Relaxed point defects in CaPbN2 (R-3m)

Each is one defect in a periodic cell, named by the atoms that it adds and removes. Nearby atoms may have rearranged, and its site needn't be the most stable one. Unless it was free, the lattice is the bulk crystal's, which may come from another functional.

Pb in place of one N atom (Ca16N31Pb17, charge +2, atomic moments summing to 2.1 μB), loosely relaxed in r2SCAN+rVV10:
64
Lattice="6.8686 -3.9656 -5.5632 0 7.9312 -5.5632 6.8686 3.9656 5.5632" pbc="T T T"
N 6.876 1.955 -9.68
N 5.132 4.974 -9.697
N 8.619 4.972 -9.7
Pb 6.894 4.01 -6.836
Ca 3.46 1.995 -5.579
Ca 10.28 1.997 -5.582
Ca 6.871 7.894 -5.587
Ca 6.869 1.67 -5.384
Ca 4.865 5.114 -5.35
Ca 8.881 5.118 -5.339
N 6.876 -0.053 -4.086
N 3.445 0.014 -4.073
N 10.3 0.016 -4.073
N 1.737 2.971 -4.073
N 5.167 2.981 -4.1
N 8.583 2.981 -4.097
N 12.01 2.972 -4.073
N 6.875 5.932 -4.1
N 3.372 5.987 -4.07
N 10.382 5.99 -4.069
N 5.164 8.906 -4.074
N 8.584 8.907 -4.074
Pb 6.871 -1.808 -2.961
Pb 1.856 6.856 -2.929
Pb 11.889 6.858 -2.918
Pb 3.43 -1.977 -2.782
Pb 6.872 3.965 -2.822
Pb 5.098 1.01 -2.738
Pb 8.644 1.011 -2.738
Pb 3.421 3.908 -2.732
Pb 10.324 3.909 -2.73
Pb 5.196 6.98 -2.735
Pb 8.547 6.982 -2.733
N 5.116 -0.98 -1.488
N 8.623 -0.98 -1.486
N 3.442 1.987 -1.469
N 6.868 1.97 -1.528
N 10.295 1.988 -1.468
N 1.714 4.914 -1.483
N 12.023 4.914 -1.48
N 5.14 4.964 -1.526
N 8.597 4.964 -1.526
N 6.869 7.924 -1.471
N 3.474 7.959 -1.48
N 10.264 7.958 -1.479
Ca 3.425 0.051 -0.034
Ca 10.321 0.053 -0.031
Ca 1.76 2.94 -0.035
Ca 11.982 2.94 -0.036
Ca 5.169 2.981 0.008
Ca 8.572 2.981 0.007
Ca 6.87 5.929 0.004
Ca 5.211 8.91 -0.025
Ca 8.533 8.908 -0.027
N 6.872 3.965 1.458
Pb 3.441 1.987 2.782
Pb 6.87 2.002 2.759
Pb 5.171 4.944 2.76
Pb 8.57 4.944 2.76
Pb 6.872 7.915 2.783
N 5.158 2.976 4.055
N 8.579 2.976 4.055
N 6.868 5.938 4.057
Ca 6.871 3.964 5.532

Pb in place of one N atom (Ca16N31Pb17, charge +4, atomic moments summing to 0.7 μB), loosely relaxed in r2SCAN+rVV10:
64
Lattice="6.8686 -3.9656 -5.5632 0 7.9312 -5.5632 6.8686 3.9656 5.5632" pbc="T T T"
N 6.914 1.988 -9.61
N 8.533 4.927 -9.567
N 5.198 4.984 -9.601
Pb 5.167 2.973 -8.275
Ca 6.835 1.362 -5.614
Ca 3.463 1.996 -5.593
Ca 10.274 1.999 -5.582
Pb 6.938 4.024 -5.594
Ca 4.585 5.247 -5.608
Ca 9.215 5.312 -5.557
Ca 6.871 7.9 -5.577
N 5.301 3.07 -4.254
N 8.497 3.058 -4.201
N 6.885 5.846 -4.175
N 3.455 0.017 -4.1
N 10.284 0.001 -4.111
N 1.746 2.968 -4.102
N 12.007 2.965 -4.114
N 5.142 8.911 -4.114
N 8.586 8.916 -4.118
N 6.882 -0.115 -4.035
N 3.331 6.017 -4.031
N 10.485 6.047 -3.974
Pb 6.856 -1.901 -2.827
Pb 5.139 0.978 -2.797
Pb 8.604 0.977 -2.797
Pb 3.414 3.96 -2.798
Pb 10.337 3.967 -2.78
Pb 1.775 6.885 -2.828
Pb 5.149 6.962 -2.797
Pb 8.601 6.967 -2.783
Pb 6.875 3.968 -2.643
N 6.862 1.947 -1.553
N 3.469 2.005 -1.552
N 10.259 1.984 -1.555
N 6.847 7.898 -1.553
N 5.131 -0.968 -1.512
N 8.596 -0.98 -1.519
N 11.992 4.824 -1.481
N 1.723 4.923 -1.511
N 5.117 4.962 -1.548
N 8.606 4.966 -1.536
N 3.454 7.934 -1.525
N 10.182 7.965 -1.492
Ca 3.389 0.09 -0.033
Ca 10.367 0.106 -0.001
Ca 1.766 2.891 -0.038
Ca 11.96 2.877 -0.039
Ca 5.159 2.98 -0.016
Ca 8.578 2.982 -0.018
Ca 6.868 5.936 -0.017
Ca 5.279 8.925 0.005
Ca 8.474 8.91 -0.035
N 6.866 3.959 1.448
Pb 3.469 2.001 2.726
Pb 6.862 1.991 2.737
Pb 10.261 2 2.725
Pb 5.156 4.941 2.735
Pb 8.576 4.946 2.735
Pb 6.863 7.875 2.727
N 8.585 2.981 4.047
N 6.874 5.937 4.046
N 5.132 2.965 4.06
Ca 6.861 3.954 5.535

Pb in place of one Ca atom (Ca15N32Pb17, charge +2), loosely relaxed in r2SCAN+rVV10:
64
Lattice="6.8686 -3.9656 -5.5632 0 7.9312 -5.5632 6.8686 3.9656 5.5632" pbc="T T T"
N 6.873 2.081 -9.685
N 5.237 4.916 -9.681
N 8.51 4.916 -9.678
Pb 5.145 2.975 -8.321
Pb 8.597 2.976 -8.322
Pb 6.872 5.962 -8.32
N 6.868 3.969 -7.056
Pb 6.869 -3.96 -5.563
Ca 5.158 -0.991 -5.565
Ca 3.438 1.985 -5.567
Ca 1.717 4.964 -5.566
Ca 6.872 1.989 -5.544
Ca 5.157 4.962 -5.546
Ca 8.587 4.961 -5.546
N 3.44 -0.026 -4.067
N 6.874 -0.014 -4.063
N 10.309 -0.028 -4.065
N 1.698 2.992 -4.069
N 5.148 2.972 -4.081
N 8.601 2.971 -4.082
N 12.05 2.991 -4.068
N 3.425 5.957 -4.064
N 6.874 5.96 -4.079
N 10.322 5.957 -4.065
N 5.131 8.936 -4.073
N 8.617 8.936 -4.073
Pb 3.434 -1.978 -2.782
Pb 5.157 1.002 -2.783
Pb 8.586 1.003 -2.782
Pb 0.003 3.968 -2.786
Pb 3.444 3.966 -2.785
Pb 6.873 3.967 -2.786
Pb 10.299 3.966 -2.785
Pb 5.158 6.941 -2.787
Pb 8.587 6.941 -2.786
N 5.127 -0.998 -1.499
N 8.614 -0.998 -1.5
N 3.42 1.978 -1.503
N 6.869 1.98 -1.489
N 10.318 1.979 -1.502
N 1.692 4.947 -1.504
N 12.046 4.947 -1.504
N 5.144 4.968 -1.492
N 8.595 4.967 -1.492
N 3.433 7.964 -1.503
N 6.87 7.953 -1.506
N 10.306 7.963 -1.501
Ca 3.426 0.004 -0.001
Ca 6.873 0.004 -0.004
Ca 10.317 0.002 -0.002
Ca 1.717 2.973 -0.002
Ca 5.156 2.978 -0.025
Ca 8.587 2.978 -0.023
Ca 3.437 5.951 -0.004
Ca 6.872 5.95 -0.026
Ca 5.158 8.93 -0.005
N 6.873 3.971 1.487
Pb 6.87 1.974 2.748
Pb 8.599 4.968 2.749
Pb 3.438 1.984 2.777
Pb 5.144 4.966 2.752
N 5.234 3.022 4.107
N 8.507 3.022 4.108
N 6.871 5.856 4.114

Ca in place of one Pb atom (Ca33N64Pb31, charge -2), relaxed in r2SCAN+rVV10:
128
Lattice="-6.8686 -3.9656 11.1263 0 7.9312 11.1263 -6.8686 3.9656 -11.1263" pbc="T T T"
Pb -5.151 2.975 -8.345
N -6.868 3.966 -7.059
Ca -6.869 1.999 -5.543
Ca -8.573 4.949 -5.543
Ca -5.164 4.95 -5.543
N -8.643 2.942 -4.141
N -5.095 2.944 -4.144
N -6.868 6.013 -4.143
Pb -12.011 0.997 -2.781
Pb -8.558 1.042 -2.782
Pb -5.181 1.043 -2.782
Pb -1.727 0.997 -2.781
Pb -10.246 3.966 -2.781
Ca -6.869 3.966 -2.782
Pb -3.492 3.967 -2.782
Pb -8.557 6.889 -2.781
Pb -5.179 6.89 -2.782
Pb -6.869 9.903 -2.781
N -10.309 1.98 -1.471
N -3.429 1.98 -1.471
N -6.869 7.937 -1.471
N -6.87 1.919 -1.42
N -8.642 4.989 -1.419
N -5.095 4.99 -1.422
Ca -10.3 0.003 -0.01
Ca -0.001 0.001 -0.003
Ca -8.574 2.982 -0.02
Ca -5.165 2.983 -0.02
Ca -6.869 5.933 -0.02
N -12.021 0.993 1.484
N -8.589 0.991 1.493
N -5.15 0.99 1.492
N -1.718 0.992 1.483
N -10.307 3.965 1.493
N -6.869 3.966 1.496
N -3.433 3.965 1.492
N -8.587 6.944 1.493
N -5.153 6.944 1.492
N -6.87 9.915 1.483
Pb -8.586 -0.991 2.781
Pb -5.152 -0.991 2.782
Pb -1.718 -0.991 2.781
Pb -10.303 1.983 2.781
Pb -6.869 1.982 2.782
Pb -3.434 1.983 2.782
Pb 0 1.984 2.781
Pb -8.587 4.958 2.782
Pb -5.151 4.958 2.782
Pb -1.717 4.958 2.781
Pb -6.869 7.932 2.781
Pb -3.434 7.932 2.781
N -10.3 0.002 4.07
N -6.868 -0.001 4.082
N -3.436 0.002 4.071
N -12.017 2.976 4.07
N -8.585 2.974 4.079
N -5.151 2.974 4.08
N -1.719 2.976 4.071
N -10.303 5.949 4.082
N -6.868 5.949 4.08
N -3.433 5.949 4.082
N -8.585 8.92 4.07
N -5.151 8.92 4.07
Ca -6.869 -1.982 5.572
Ca -8.589 0.99 5.573
Ca -5.148 0.99 5.574
Ca -10.306 3.964 5.573
Ca -6.869 3.966 5.566
Ca -3.431 3.964 5.574
Ca -12.02 6.94 5.572
Ca -8.586 6.944 5.574
Ca -5.151 6.944 5.573
Ca -1.718 6.94 5.573
N -10.297 1.987 7.033
N -6.869 1.99 7.041
N -3.44 1.987 7.034
N -8.581 4.955 7.041
N -5.157 4.955 7.042
N -6.869 7.926 7.033
N -8.576 -0.988 7.053
N -5.163 -0.988 7.053
N -12.013 4.966 7.053
N -1.724 4.966 7.053
N -10.306 7.921 7.053
N -3.431 7.923 7.052
Pb -6.869 0.001 8.345
Pb -8.596 2.969 8.344
Pb -5.141 2.969 8.344
Pb -10.303 5.949 8.345
Pb -3.435 5.949 8.345
Pb -6.869 5.961 8.344
N -6.869 -1.988 9.648
N -8.575 0.989 9.636
N -5.162 0.989 9.637
N -10.3 3.977 9.636
N -6.869 3.966 9.64
N -3.438 3.975 9.637
N -12.025 6.943 9.648
N -8.594 6.932 9.637
N -5.145 6.932 9.637
N -1.713 6.943 9.648
Ca -8.59 -0.989 11.116
Ca -5.149 -0.989 11.116
Ca -10.293 1.989 11.121
Ca -6.869 1.983 11.117
Ca -3.445 1.99 11.12
Ca -12.021 4.953 11.116
Ca -8.586 4.957 11.118
Ca -5.151 4.958 11.117
Ca -1.717 4.953 11.116
Ca -6.868 7.92 11.12
Ca -3.438 7.934 11.116
N -6.87 0.002 12.608
N -8.582 2.978 12.614
N -5.158 2.978 12.615
N -10.303 5.949 12.608
N -6.87 5.943 12.615
N -3.436 5.949 12.607
Pb -5.152 0.992 13.908
Pb -6.869 3.966 13.908
Pb -3.435 3.966 13.908
N -6.868 1.989 15.201
N -8.58 4.954 15.201
N -5.156 4.954 15.201
Ca -6.869 0.013 16.695
Ca -10.293 5.942 16.695
Ca -3.444 5.943 16.694
N -6.869 3.966 18.175
